Relaxed structures from a DFT study of an adatom of K on free-standing monolayer h-BN

They can include metastable forms and reference structures, such as a clean host or a free molecule. Learned potentials proposed many of the starting structures, and made any amorphous part.

A slab (B81KN81, net moment 1 μB), relaxed in HSE06:
163
Lattice="22.4557 0 0 -11.2278 19.4472 0 0 0 16" pbc="T T F"
N 0.011 1.437 5.748
N 2.506 1.437 5.741
N 5.001 1.437 5.729
N 7.496 1.437 5.714
N 9.992 1.437 5.705
N 12.487 1.437 5.705
N 14.982 1.437 5.715
N 17.477 1.437 5.73
N 19.972 1.437 5.743
B 3.754 2.157 5.746
B 6.249 2.157 5.732
B 8.744 2.157 5.719
B 11.239 2.157 5.714
B 13.734 2.157 5.719
B 16.229 2.157 5.732
B 18.724 2.157 5.747
N 8.744 3.598 5.741
N 11.239 3.598 5.735
N 13.734 3.598 5.739
B 12.487 4.318 5.749
N -7.474 14.401 5.748
N -4.979 14.402 5.742
N -2.484 14.402 5.739
N 0.011 14.401 5.74
N 2.506 14.402 5.746
B -8.721 15.122 5.742
B -6.226 15.122 5.735
B -3.731 15.122 5.729
B -1.236 15.122 5.727
B 1.259 15.122 5.73
B 3.754 15.122 5.737
B 6.249 15.122 5.745
B 8.744 15.122 5.749
B 11.239 15.122 5.748
N -8.722 16.562 5.728
N -6.226 16.562 5.718
N -3.731 16.562 5.709
N -1.236 16.562 5.705
N 1.259 16.562 5.708
N 3.754 16.562 5.717
N 6.249 16.562 5.727
N 8.744 16.562 5.734
N 11.239 16.562 5.734
B -9.969 17.282 5.728
B -7.474 17.283 5.72
B -4.979 17.283 5.709
B -2.484 17.283 5.701
B 0.011 17.283 5.699
B 2.506 17.283 5.706
B 5.001 17.283 5.716
B 7.496 17.282 5.727
B 9.992 17.282 5.731
N -9.969 18.723 5.727
N -7.474 18.723 5.718
N -4.979 18.723 5.705
N -2.484 18.723 5.694
N 0.011 18.723 5.691
N 2.506 18.723 5.698
N 5.001 18.723 5.71
N 7.497 18.723 5.723
N 9.992 18.723 5.73
B -11.216 19.443 5.733
B -8.721 19.443 5.728
B -6.226 19.444 5.716
B -3.731 19.444 5.703
B -1.236 19.444 5.695
B 1.259 19.444 5.696
B 3.754 19.444 5.706
B 6.249 19.444 5.72
B 8.744 19.443 5.731
B -1.237 2.158 5.755
B 1.26 2.158 5.755
N -1.236 3.598 5.777
N 1.259 3.598 5.778
N 3.754 3.598 5.769
N 6.249 3.598 5.755
N 16.229 3.598 5.752
N 18.724 3.598 5.767
B -2.484 4.318 5.784
B 0.011 4.318 5.789
B 2.507 4.318 5.786
B 5.002 4.318 5.775
B 7.497 4.318 5.76
B 9.992 4.318 5.75
B 14.982 4.318 5.757
B 17.476 4.318 5.771
N -2.484 5.758 5.803
N 0.011 5.758 5.81
N 2.506 5.758 5.808
N 5.002 5.758 5.797
N 7.497 5.758 5.784
N 9.992 5.758 5.774
N 12.487 5.758 5.772
N 14.982 5.758 5.779
N 17.477 5.758 5.791
B -3.732 6.479 5.804
B -1.236 6.479 5.814
B 1.259 6.479 5.816
B 3.754 6.479 5.811
B 6.249 6.479 5.8
B 8.744 6.479 5.788
B 11.239 6.479 5.782
B 13.734 6.479 5.783
B 16.229 6.479 5.792
N -3.731 7.919 5.814
N -1.236 7.919 5.822
N 1.259 7.919 5.825
N 3.754 7.919 5.822
N 6.249 7.919 5.813
N 8.744 7.919 5.803
N 11.239 7.919 5.797
N 13.734 7.919 5.797
N 16.229 7.919 5.804
B -4.979 8.64 5.808
B -2.484 8.64 5.817
B 0.011 8.64 5.823
B 2.506 8.64 5.823
B 5.001 8.64 5.818
B 7.497 8.639 5.81
B 9.992 8.639 5.802
B 12.487 8.639 5.799
B 14.982 8.639 5.801
N -4.979 10.08 5.803
N -2.484 10.08 5.809
N 0.011 10.08 5.815
N 2.506 10.08 5.817
N 5.001 10.08 5.815
N 7.497 10.08 5.809
N 9.992 10.08 5.803
N 12.487 10.08 5.799
N 14.982 10.08 5.799
B -6.226 10.8 5.794
B -3.731 10.8 5.798
B -1.236 10.8 5.803
B 1.259 10.8 5.807
B 3.754 10.8 5.808
B 6.249 10.8 5.806
B 8.744 10.8 5.801
B 11.239 10.8 5.796
B 13.734 10.8 5.794
N -6.226 12.241 5.777
N -3.731 12.241 5.778
N -1.236 12.241 5.78
N 1.259 12.241 5.784
N 3.754 12.241 5.788
N 6.249 12.241 5.789
N 8.744 12.241 5.788
N 11.239 12.241 5.784
N 13.734 12.241 5.78
B -7.474 12.961 5.768
B -4.979 12.961 5.765
B -2.484 12.961 5.766
B 0.011 12.961 5.769
B 2.506 12.961 5.773
B 5.001 12.961 5.777
B 7.496 12.961 5.778
B 9.992 12.961 5.777
B 12.487 12.961 5.773
N 5.001 14.402 5.753
N 7.496 14.402 5.757
N 9.992 14.401 5.758
N 12.487 14.401 5.754
K -0.543 1.327 10.309

A slab (B81KN81, net moment 1 μB), relaxed in HSE06:
163
Lattice="22.4557 0 0 -11.2278 19.4472 0 0 0 16" pbc="T T F"
B 2.49 0.002 5.699
B 4.985 0.002 5.701
B 7.48 0.002 5.701
B 9.975 0.002 5.7
B 12.47 0.002 5.698
B 14.965 0.002 5.695
B 17.46 0.002 5.694
B 19.955 0.002 5.695
B 22.45 0.002 5.696
N -0.005 1.442 5.695
N 2.49 1.442 5.697
N 4.985 1.442 5.699
N 7.48 1.442 5.7
N 9.975 1.442 5.699
N 12.47 1.442 5.697
N 14.965 1.442 5.695
N 17.46 1.442 5.694
N 19.955 1.442 5.694
B 1.242 2.162 5.696
B 3.738 2.162 5.698
B 6.233 2.162 5.699
B 8.728 2.162 5.699
B 11.223 2.162 5.698
B 13.718 2.162 5.696
B 16.213 2.162 5.694
B 18.708 2.162 5.694
B 21.203 2.162 5.694
N -1.253 3.603 5.694
N 1.242 3.603 5.695
N 3.737 3.603 5.696
N 6.233 3.603 5.698
N 8.728 3.603 5.698
N 11.223 3.603 5.697
N 13.718 3.603 5.696
N 16.213 3.603 5.695
N 18.708 3.603 5.694
B -0.005 4.323 5.694
B 2.49 4.323 5.695
B 4.985 4.323 5.697
B 7.48 4.323 5.697
B 9.975 4.323 5.697
B 12.47 4.323 5.697
B 14.965 4.323 5.696
B 17.46 4.323 5.694
B 19.955 4.323 5.694
N -2.5 5.764 5.695
N -0.005 5.764 5.694
N 2.49 5.764 5.695
N 4.985 5.764 5.696
N 7.48 5.764 5.697
N 9.975 5.764 5.697
N 12.47 5.764 5.697
N 14.965 5.764 5.696
N 17.46 5.764 5.695
B -1.253 6.484 5.695
B 1.242 6.484 5.695
B 3.737 6.484 5.695
B 6.233 6.484 5.696
B 8.728 6.484 5.697
B 11.223 6.484 5.697
B 13.718 6.484 5.697
B 16.213 6.484 5.697
B 18.708 6.484 5.696
N -3.748 7.924 5.697
N -1.253 7.924 5.696
N 1.242 7.924 5.695
N 3.737 7.924 5.695
N 6.233 7.924 5.696
N 8.728 7.924 5.697
N 11.223 7.924 5.698
N 13.718 7.924 5.698
N 16.213 7.924 5.698
B -2.5 8.645 5.697
B -0.005 8.645 5.696
B 2.49 8.645 5.695
B 4.985 8.645 5.696
B 7.48 8.645 5.696
B 9.975 8.645 5.698
B 12.47 8.645 5.699
B 14.965 8.645 5.699
B 17.46 8.645 5.699
N -4.995 10.085 5.7
N -2.5 10.085 5.699
N -0.005 10.085 5.697
N 2.49 10.085 5.696
N 4.985 10.085 5.696
N 7.48 10.085 5.697
N 9.975 10.085 5.698
N 12.47 10.085 5.7
N 14.965 10.085 5.701
B -3.748 10.805 5.701
B -1.253 10.805 5.699
B 1.242 10.805 5.697
B 3.737 10.805 5.696
B 6.233 10.805 5.696
B 8.728 10.805 5.697
B 11.223 10.805 5.699
B 13.718 10.805 5.701
B 16.213 10.805 5.701
N -6.243 12.246 5.703
N -3.748 12.246 5.702
N -1.253 12.246 5.7
N 1.242 12.246 5.698
N 3.737 12.246 5.697
N 6.233 12.246 5.696
N 8.728 12.246 5.697
N 11.223 12.246 5.7
N 13.718 12.246 5.702
B -4.995 12.966 5.703
B -2.5 12.966 5.702
B -0.005 12.966 5.7
B 2.49 12.966 5.698
B 4.985 12.966 5.696
B 7.48 12.966 5.697
B 9.975 12.966 5.698
B 12.47 12.966 5.701
B 14.965 12.966 5.703
N -7.49 14.407 5.703
N -4.995 14.407 5.704
N -2.5 14.407 5.703
N -0.005 14.407 5.7
N 2.49 14.407 5.698
N 4.985 14.407 5.696
N 7.48 14.407 5.696
N 9.975 14.407 5.698
N 12.47 14.407 5.701
B -6.243 15.127 5.703
B -3.748 15.127 5.703
B -1.253 15.127 5.702
B 1.242 15.127 5.699
B 3.737 15.127 5.697
B 6.232 15.127 5.696
B 8.728 15.127 5.697
B 11.223 15.126 5.699
B 13.718 15.127 5.702
N -8.738 16.568 5.701
N -6.243 16.568 5.703
N -3.748 16.568 5.703
N -1.253 16.568 5.701
N 1.242 16.568 5.699
N 3.737 16.568 5.696
N 6.233 16.568 5.695
N 8.728 16.568 5.695
N 11.223 16.568 5.698
B -7.49 17.288 5.702
B -4.995 17.288 5.703
B -2.5 17.288 5.702
B -0.005 17.288 5.7
B 2.49 17.288 5.697
B 4.985 17.288 5.695
B 7.48 17.288 5.695
B 9.975 17.288 5.696
B 12.47 17.288 5.698
N -9.985 18.728 5.699
N -7.49 18.728 5.701
N -4.995 18.728 5.702
N -2.5 18.728 5.701
N -0.005 18.728 5.699
N 2.49 18.728 5.697
N 4.985 18.728 5.695
N 7.48 18.728 5.694
N 9.975 18.728 5.696
K 12.125 17.741 10.306

A slab (B81KN81, charge +1), relaxed in rev-vdW-DF2:
163
Lattice="22.5838 0 0 -11.2919 19.5581 0 0 0 16" pbc="T T F"
B 7.533 0.001 6.63
B 10.04 0.001 6.608
B 12.546 0.001 6.602
B 15.053 0.001 6.611
B 17.56 0.001 6.635
N 7.529 1.45 6.634
N 10.038 1.45 6.61
N 12.546 1.449 6.604
N 15.055 1.45 6.613
N 17.564 1.45 6.638
B 6.282 2.177 6.65
B 8.787 2.175 6.619
B 11.293 2.175 6.605
B 13.8 2.175 6.606
B 16.306 2.175 6.622
N 6.275 3.623 6.646
N 8.784 3.623 6.618
N 11.292 3.622 6.604
N 13.801 3.622 6.605
N 16.31 3.623 6.62
N 18.818 3.623 6.648
B 7.533 4.349 6.625
B 10.04 4.348 6.607
B 12.546 4.348 6.601
B 15.053 4.348 6.608
B 17.56 4.349 6.627
N -2.51 5.795 6.635
N -0.001 5.795 6.645
N 2.51 5.795 6.645
N 5.02 5.795 6.635
N 7.529 5.795 6.618
N 10.038 5.795 6.605
N 12.546 5.795 6.6
N 15.055 5.795 6.605
N 17.564 5.795 6.619
B -1.258 6.523 6.63
B 1.255 6.524 6.633
B 3.768 6.523 6.631
B 6.278 6.522 6.62
B 8.785 6.521 6.608
B 11.293 6.52 6.6
B 13.8 6.52 6.6
B 16.308 6.521 6.607
B 18.816 6.522 6.619
N -3.765 7.968 6.61
N -1.255 7.968 6.616
N 1.255 7.967 6.618
N 3.765 7.968 6.617
N 6.274 7.968 6.611
N 8.783 7.968 6.604
N 11.292 7.968 6.6
N 13.801 7.968 6.6
N 16.31 7.968 6.603
B -5.021 8.693 6.603
B -2.511 8.694 6.607
B -0.001 8.694 6.61
B 2.51 8.694 6.611
B 5.021 8.694 6.609
B 7.53 8.693 6.605
B 10.038 8.692 6.602
B 12.546 8.691 6.6
B 15.055 8.692 6.601
N -5.019 10.141 6.601
N -2.51 10.141 6.6
N 0 10.14 6.601
N 2.51 10.14 6.602
N 5.019 10.141 6.603
N 7.528 10.141 6.604
N 10.038 10.141 6.605
N 12.546 10.141 6.605
N 15.055 10.141 6.603
B -6.274 10.864 6.603
B -3.765 10.865 6.599
B -1.255 10.866 6.597
B 1.255 10.866 6.597
B 3.765 10.866 6.6
B 6.274 10.865 6.603
B 8.783 10.864 6.606
B 11.292 10.862 6.608
B 13.801 10.862 6.607
N -6.274 12.314 6.609
N -3.765 12.314 6.6
N -1.255 12.314 6.594
N 1.255 12.314 6.594
N 3.764 12.314 6.598
N 6.274 12.314 6.605
N 8.783 12.314 6.613
N 11.292 12.313 6.62
N 13.801 12.313 6.618
B -5.018 13.036 6.606
B -2.509 13.038 6.597
B 0 13.039 6.593
B 2.509 13.039 6.594
B 5.019 13.038 6.601
B 7.528 13.036 6.612
B 10.037 13.034 6.622
B 12.546 13.032 6.627
B 15.056 13.034 6.619
N -7.528 14.486 6.634
N -5.019 14.487 6.615
N -2.51 14.488 6.6
N 0 14.488 6.594
N 2.51 14.488 6.596
N 5.019 14.488 6.605
N 7.529 14.487 6.621
N 10.038 14.486 6.638
N 12.546 14.486 6.647
B -6.272 15.207 6.629
B -3.763 15.21 6.609
B -1.254 15.212 6.597
B 1.255 15.212 6.594
B 3.763 15.212 6.601
B 6.272 15.21 6.615
B 8.781 15.207 6.635
N -6.274 16.66 6.644
N -3.765 16.661 6.617
N -1.255 16.661 6.601
N 1.255 16.661 6.597
N 3.764 16.661 6.605
N 6.274 16.661 6.623
N 8.783 16.66 6.649
B -5.015 17.383 6.632
B -2.507 17.385 6.61
B 0.001 17.385 6.599
B 2.509 17.385 6.601
B 5.016 17.385 6.615
B 7.524 17.383 6.638
N -5.019 18.835 6.644
N -2.509 18.835 6.616
N 0 18.834 6.603
N 2.509 18.834 6.605
N 5.019 18.835 6.621
N 7.528 18.835 6.649
B 5.028 0.001 6.663
B 20.065 0.001 6.667
N 0.001 1.448 6.742
N 2.508 1.448 6.741
N 5.019 1.45 6.678
N 20.074 1.45 6.681
B 1.255 2.185 6.685
B 3.777 2.18 6.691
B 18.811 2.177 6.653
B 21.316 2.18 6.692
N -1.256 3.622 6.679
N 1.255 3.623 6.682
N 3.765 3.622 6.678
B -0.005 4.354 6.664
B 2.515 4.354 6.663
B 5.026 4.352 6.65
B 20.067 4.352 6.651
B 11.291 15.202 6.653
B 13.802 15.202 6.651
N -8.783 16.659 6.678
N 11.292 16.659 6.68
B -7.523 17.376 6.663
B 10.033 17.376 6.667
B 12.547 17.37 6.692
N -10.037 18.835 6.742
N -7.527 18.833 6.681
N 10.037 18.833 6.685
B -8.772 19.552 6.684
B 11.282 19.552 6.686
K 1.248 0.72 9.407

A slab (B81KN81, net moment 1 μB), relaxed in r2SCAN+rVV10:
163
Lattice="22.4948 0 0 -11.2474 19.4811 0 0 0 16" pbc="T T F"
B 0.002 0.001 6.377
B 2.509 0.001 6.377
B 5.007 0.003 6.393
B 7.505 0.003 6.41
B 10.004 0.003 6.421
B 12.503 0.003 6.424
B 15.002 0.003 6.42
B 17.501 0.003 6.409
B 19.999 0.003 6.393
N 0.007 1.445 6.394
N 2.505 1.445 6.393
N 5.005 1.446 6.395
N 7.504 1.446 6.411
N 10.004 1.446 6.422
N 12.503 1.446 6.425
N 15.002 1.446 6.421
N 17.502 1.446 6.41
N 20.001 1.446 6.395
B -1.248 2.169 6.395
B 1.256 2.171 6.377
B 3.759 2.169 6.395
B 6.256 2.168 6.406
B 8.755 2.167 6.418
B 11.254 2.167 6.425
B 13.753 2.167 6.424
B 16.252 2.167 6.417
B 18.75 2.168 6.405
N -1.244 3.61 6.394
N 1.256 3.611 6.38
N 3.755 3.61 6.395
N 6.255 3.61 6.41
N 8.754 3.61 6.421
N 11.253 3.61 6.426
N 13.753 3.61 6.425
N 16.252 3.61 6.419
N 18.751 3.61 6.408
B -2.495 4.333 6.404
B 0.005 4.333 6.392
B 2.507 4.333 6.392
B 5.006 4.333 6.405
B 7.505 4.332 6.417
B 10.004 4.332 6.425
B 12.503 4.332 6.427
B 15.002 4.332 6.424
B 17.501 4.332 6.416
N -2.494 5.775 6.408
N 0.006 5.775 6.399
N 2.506 5.775 6.4
N 5.005 5.775 6.41
N 7.504 5.775 6.42
N 10.004 5.775 6.426
N 12.503 5.775 6.428
N 15.002 5.775 6.425
N 17.502 5.775 6.418
B -3.744 6.497 6.415
B -1.244 6.497 6.407
B 1.256 6.497 6.403
B 3.756 6.497 6.408
B 6.255 6.497 6.417
B 8.754 6.496 6.424
B 11.253 6.496 6.428
B 13.753 6.496 6.427
B 16.252 6.496 6.423
N -3.743 7.939 6.418
N -1.244 7.939 6.413
N 1.256 7.939 6.41
N 3.755 7.939 6.414
N 6.255 7.939 6.42
N 8.754 7.939 6.425
N 11.253 7.939 6.427
N 13.753 7.939 6.426
N 16.252 7.939 6.423
B -4.993 8.661 6.421
B -2.494 8.661 6.417
B 0.006 8.661 6.414
B 2.505 8.661 6.415
B 5.005 8.661 6.419
B 7.504 8.661 6.423
B 10.004 8.661 6.426
B 12.503 8.661 6.426
B 15.002 8.661 6.425
N -4.993 10.104 6.421
N -2.494 10.104 6.419
N 0.006 10.104 6.418
N 2.505 10.104 6.419
N 5.005 10.104 6.421
N 7.504 10.104 6.423
N 10.004 10.104 6.424
N 12.503 10.104 6.424
N 15.002 10.104 6.423
B -6.243 10.825 6.421
B -3.743 10.825 6.421
B -1.244 10.825 6.42
B 1.256 10.825 6.42
B 3.755 10.825 6.421
B 6.255 10.825 6.422
B 8.754 10.825 6.422
B 11.253 10.825 6.423
B 13.753 10.825 6.422
N -6.243 12.268 6.418
N -3.743 12.268 6.42
N -1.244 12.268 6.421
N 1.256 12.268 6.422
N 3.755 12.268 6.422
N 6.255 12.268 6.421
N 8.754 12.268 6.419
N 11.253 12.268 6.418
N 13.753 12.268 6.418
B -7.492 12.989 6.415
B -4.993 12.99 6.418
B -2.494 12.99 6.42
B 0.006 12.99 6.422
B 2.505 12.99 6.422
B 5.005 12.99 6.421
B 7.504 12.99 6.418
B 10.004 12.989 6.416
B 12.503 12.989 6.415
N -7.492 14.433 6.409
N -4.993 14.433 6.414
N -2.494 14.433 6.419
N 0.006 14.433 6.422
N 2.505 14.433 6.422
N 5.005 14.433 6.419
N 7.504 14.433 6.414
N 10.004 14.433 6.409
N 12.503 14.433 6.408
B -8.742 15.153 6.404
B -6.243 15.154 6.408
B -3.743 15.154 6.415
B -1.244 15.155 6.421
B 1.256 15.155 6.423
B 3.755 15.155 6.421
B 6.255 15.154 6.415
B 8.754 15.154 6.409
B 11.253 15.153 6.405
N -8.742 16.597 6.394
N -6.243 16.598 6.4
N -3.743 16.598 6.412
N -1.244 16.598 6.42
N 1.256 16.598 6.423
N 3.755 16.598 6.42
N 6.255 16.598 6.412
N 8.754 16.598 6.401
N 11.253 16.597 6.395
B -9.992 17.315 6.394
B -7.492 17.317 6.392
B -4.993 17.319 6.405
B -2.493 17.319 6.416
B 0.006 17.319 6.422
B 2.505 17.319 6.422
B 5.005 17.319 6.416
B 7.504 17.319 6.405
B 10.003 17.317 6.393
N -9.992 18.763 6.393
N -7.492 18.762 6.381
N -4.993 18.762 6.401
N -2.494 18.762 6.416
N 0.006 18.762 6.423
N 2.505 18.762 6.422
N 5.005 18.762 6.415
N 7.504 18.762 6.401
N 10.003 18.762 6.381
K 1.249 0.727 9.623

A slab (B81KN81, net moment 1 μB), relaxed in rev-vdW-DF2:
163
Lattice="22.5838 0 0 -11.2919 19.5581 0 0 0 16" pbc="T T F"
N 10.038 5.797 6.249
N 12.547 5.797 6.247
B 11.293 6.521 6.245
N 11.293 7.97 6.248
B 0.001 0.005 6.318
B 2.513 0.003 6.332
B 5.021 0.002 6.339
B 7.529 0.002 6.331
B 10.038 0.002 6.318
B 12.547 0.002 6.315
B 15.056 0.002 6.325
B 17.565 0.002 6.332
B 20.073 0.003 6.328
N 0.001 1.451 6.32
N 2.51 1.451 6.33
N 5.02 1.451 6.333
N 7.529 1.451 6.32
N 10.038 1.451 6.302
N 12.547 1.451 6.299
N 15.057 1.451 6.313
N 17.566 1.451 6.326
N 20.075 1.451 6.326
B -1.254 2.176 6.322
B 1.256 2.176 6.325
B 3.766 2.176 6.329
B 6.275 2.175 6.32
B 8.784 2.175 6.301
B 11.293 2.175 6.289
B 13.802 2.175 6.296
B 16.311 2.175 6.313
B 18.82 2.176 6.323
N -1.254 3.624 6.319
N 1.256 3.624 6.321
N 3.765 3.624 6.32
N 6.274 3.624 6.305
N 8.784 3.624 6.281
N 11.293 3.623 6.267
N 13.802 3.624 6.276
N 16.311 3.624 6.297
N 18.82 3.624 6.314
B -2.509 4.348 6.312
B 0.001 4.348 6.315
B 2.511 4.348 6.316
B 5.02 4.348 6.306
B 7.529 4.348 6.285
B 10.038 4.348 6.263
B 12.547 4.348 6.261
B 15.056 4.348 6.278
B 17.566 4.348 6.3
N -2.509 5.797 6.299
N 0.001 5.797 6.304
N 2.51 5.797 6.303
N 5.02 5.797 6.293
N 7.529 5.797 6.27
N 15.057 5.797 6.264
N 17.566 5.797 6.286
B -3.763 6.521 6.288
B -1.254 6.521 6.295
B 1.256 6.521 6.297
B 3.765 6.521 6.293
B 6.274 6.521 6.278
B 8.783 6.521 6.257
B 13.802 6.521 6.252
B 16.311 6.521 6.272
N -3.763 7.97 6.278
N -1.254 7.97 6.282
N 1.256 7.97 6.283
N 3.765 7.97 6.282
N 6.274 7.97 6.272
N 8.783 7.97 6.257
N 13.802 7.97 6.253
N 16.311 7.97 6.267
B -5.018 8.694 6.274
B -2.508 8.694 6.277
B 0.001 8.694 6.278
B 2.51 8.694 6.279
B 5.02 8.694 6.277
B 7.529 8.694 6.268
B 10.038 8.694 6.257
B 12.547 8.694 6.256
B 15.057 8.694 6.264
N -5.018 10.143 6.278
N -2.509 10.143 6.273
N 0.001 10.143 6.27
N 2.51 10.143 6.274
N 5.02 10.143 6.279
N 7.529 10.143 6.278
N 10.038 10.143 6.273
N 12.547 10.143 6.272
N 15.057 10.143 6.276
B -6.272 10.867 6.285
B -3.763 10.867 6.28
B -1.254 10.867 6.273
B 1.256 10.867 6.273
B 3.765 10.867 6.28
B 6.274 10.867 6.285
B 8.783 10.867 6.284
B 11.293 10.867 6.282
B 13.802 10.867 6.284
N -6.273 12.316 6.301
N -3.763 12.316 6.291
N -1.254 12.316 6.279
N 1.256 12.316 6.279
N 3.765 12.316 6.289
N 6.274 12.316 6.299
N 8.784 12.316 6.301
N 11.293 12.316 6.301
N 13.802 12.316 6.302
B -7.527 13.04 6.31
B -5.018 13.04 6.305
B -2.509 13.041 6.292
B 0.001 13.041 6.285
B 2.51 13.041 6.29
B 5.02 13.04 6.301
B 7.529 13.04 6.307
B 10.038 13.039 6.308
B 12.547 13.039 6.309
N -7.527 14.489 6.323
N -5.018 14.489 6.32
N -2.509 14.489 6.308
N 0.001 14.489 6.299
N 2.51 14.489 6.304
N 5.02 14.489 6.315
N 7.529 14.489 6.318
N 10.038 14.489 6.317
N 12.547 14.489 6.319
B -8.781 15.212 6.323
B -6.272 15.214 6.328
B -3.763 15.214 6.322
B -1.254 15.214 6.31
B 1.256 15.214 6.308
B 3.765 15.214 6.316
B 6.274 15.214 6.322
B 8.783 15.212 6.319
B 11.293 15.21 6.322
N -8.781 16.662 6.324
N -6.272 16.663 6.337
N -3.763 16.662 6.333
N -1.254 16.662 6.321
N 1.256 16.662 6.319
N 3.765 16.662 6.327
N 6.274 16.663 6.33
N 8.783 16.662 6.319
N 11.293 16.663 6.329
B -10.033 17.386 6.318
B -7.526 17.387 6.334
B -5.017 17.387 6.339
B -2.508 17.387 6.329
B 0.001 17.387 6.321
B 2.51 17.387 6.325
B 5.019 17.387 6.332
B 7.527 17.387 6.327
B 10.035 17.386 6.314
N -10.037 18.835 6.328
N -7.527 18.836 6.337
N -5.018 18.836 6.34
N -2.508 18.836 6.329
N 0.001 18.836 6.319
N 2.51 18.836 6.324
N 5.019 18.836 6.333
N 7.529 18.836 6.331
N 10.038 18.835 6.327
K 11.178 17.847 9.755
